Relaxed surfaces of NaCd4O4 (I4/m)

Miller indices refer to the conventional cell with roughly a = 7.5 Å, c = 4.7 Å. A slab's termination, or an adsorbate's site, needn't be the most stable one. Unless it was free, the lattice is the bulk crystal's, which may come from another functional.

A (001) slab (20 Cd, 5 Na and 20 O atoms), relaxed in PBEsol:
45
Lattice="7.4322 0 0 0 7.4322 0 0 0 24.2283" pbc="T T F"
Na 0 0 7.038
O 5.083 0.924 7.418
Cd 2.897 1.358 7.406
O 0.924 2.349 7.418
Cd 6.074 2.897 7.406
Cd 1.358 4.535 7.406
O 6.508 5.083 7.418
Cd 4.535 6.074 7.406
O 2.349 6.508 7.418
Cd 5.128 0.806 9.742
Cd 0.806 2.305 9.742
Na 3.716 3.716 9.714
Cd 6.626 5.128 9.742
Cd 2.305 6.626 9.742
O 2.887 1.426 9.807
O 6.006 2.887 9.807
O 1.426 4.546 9.807
O 4.546 6.006 9.807
Na 0 0 12.114
O 5.159 0.856 12.114
Cd 2.915 1.369 12.114
O 0.856 2.274 12.114
Cd 6.063 2.915 12.114
Cd 1.369 4.517 12.114
O 6.577 5.159 12.114
Cd 4.517 6.063 12.114
O 2.274 6.577 12.114
O 2.887 1.426 14.421
O 6.006 2.887 14.421
O 1.426 4.546 14.421
O 4.546 6.006 14.421
Cd 5.128 0.806 14.487
Cd 0.806 2.305 14.487
Na 3.716 3.716 14.514
Cd 6.626 5.128 14.487
Cd 2.305 6.626 14.487
O 5.083 0.924 16.81
Cd 2.897 1.358 16.822
O 0.924 2.349 16.81
Cd 6.074 2.897 16.822
Cd 1.358 4.535 16.822
O 6.508 5.083 16.81
Cd 4.535 6.074 16.822
O 2.349 6.508 16.81
Na 0 0 17.19

A (310) slab (20 Cd, 5 Na and 20 O atoms), relaxed in PBEsol:
45
Lattice="4.7041 0 0 2.3521 11.7513 0 0 0 24.3831" pbc="T T F"
Na 4.704 2.376 7.351
O 4.704 4.832 7.368
Cd 2.352 4.878 7.407
Cd 2.352 9.384 7.359
Cd 4.704 7.098 7.546
O 4.704 9.311 7.501
O 2.352 11.627 7.49
Cd 4.704 11.551 7.464
O 2.352 7.184 7.663
Cd 4.704 4.679 9.631
Cd 4.704 0.116 9.728
O 2.352 0.087 9.756
O 2.352 4.622 9.804
Cd 2.352 2.382 9.873
O 4.704 2.427 9.881
Cd 2.352 6.92 9.908
Na 4.704 9.375 9.86
O 4.704 6.948 10
O 2.352 11.654 12.035
Cd 4.704 11.724 12.038
Cd 4.704 2.226 12.163
O 2.352 2.254 12.226
Na 2.352 4.701 12.192
O 2.352 7.147 12.158
Cd 4.704 7.175 12.22
Cd 2.352 9.428 12.345
O 4.704 9.498 12.348
O 4.704 2.453 14.383
Na 4.704 0.026 14.523
Cd 2.352 2.481 14.475
Cd 2.352 7.019 14.51
O 4.704 6.974 14.502
O 2.352 4.779 14.579
O 2.352 9.315 14.627
Cd 4.704 9.285 14.655
Cd 4.704 4.722 14.752
O 2.352 2.217 16.72
Cd 4.704 2.303 16.837
O 4.704 0.091 16.882
O 4.704 9.526 16.893
Cd 2.352 9.601 16.92
Cd 2.352 0.017 17.024
Cd 2.352 4.523 16.976
O 4.704 4.569 17.016
Na 4.704 7.025 17.033

A (112) slab (20 Cd, 5 Na and 20 O atoms), relaxed in PBEsol:
45
Lattice="5.7577 0 0 0 10.5107 0 0 0 25.2016" pbc="T T F"
Na 4.889 0.682 6.957
O 4.016 9.314 7.383
Cd 4.337 4.759 7.579
O 4.916 2.719 7.781
Cd 4.741 7.43 7.859
Cd 1.028 2.987 8.717
Cd 2.399 9.572 8.659
O 0.922 8.012 8.812
O 2.087 1.115 9.268
O 2.678 4.262 9.344
Cd 2.159 6.362 9.285
Cd 3.862 2.286 9.814
O 3.968 7.315 10.219
Na 4.894 5.253 10.566
O 5.684 3.013 10.844
Cd 0.057 8.273 10.877
Cd 1.138 1.031 11.297
O 1.165 6.202 11.434
Cd 1.778 4.112 11.666
O 1.693 9.463 11.819
O 2.924 2.267 12.079
Cd 2.86 7.586 12.145
Na 3.836 0 12.601
Cd 4.812 2.925 13.057
O 4.748 8.244 13.123
O 0.221 1.048 13.382
Cd 0.136 6.399 13.536
O 0.749 4.309 13.767
Cd 0.777 9.48 13.905
Cd 1.857 2.238 14.324
O 1.988 7.497 14.357
Na 2.778 5.257 14.635
O 3.704 3.196 14.982
Cd 3.81 8.224 15.388
Cd 5.513 4.149 15.916
O 4.994 6.249 15.857
O 5.585 9.395 15.933
O 0.992 2.498 16.39
Cd 5.273 0.939 16.543
Cd 0.887 7.524 16.485
Cd 2.931 3.081 17.342
O 2.756 7.792 17.421
Cd 3.335 5.752 17.623
O 3.656 1.196 17.818
Na 2.783 9.829 18.244
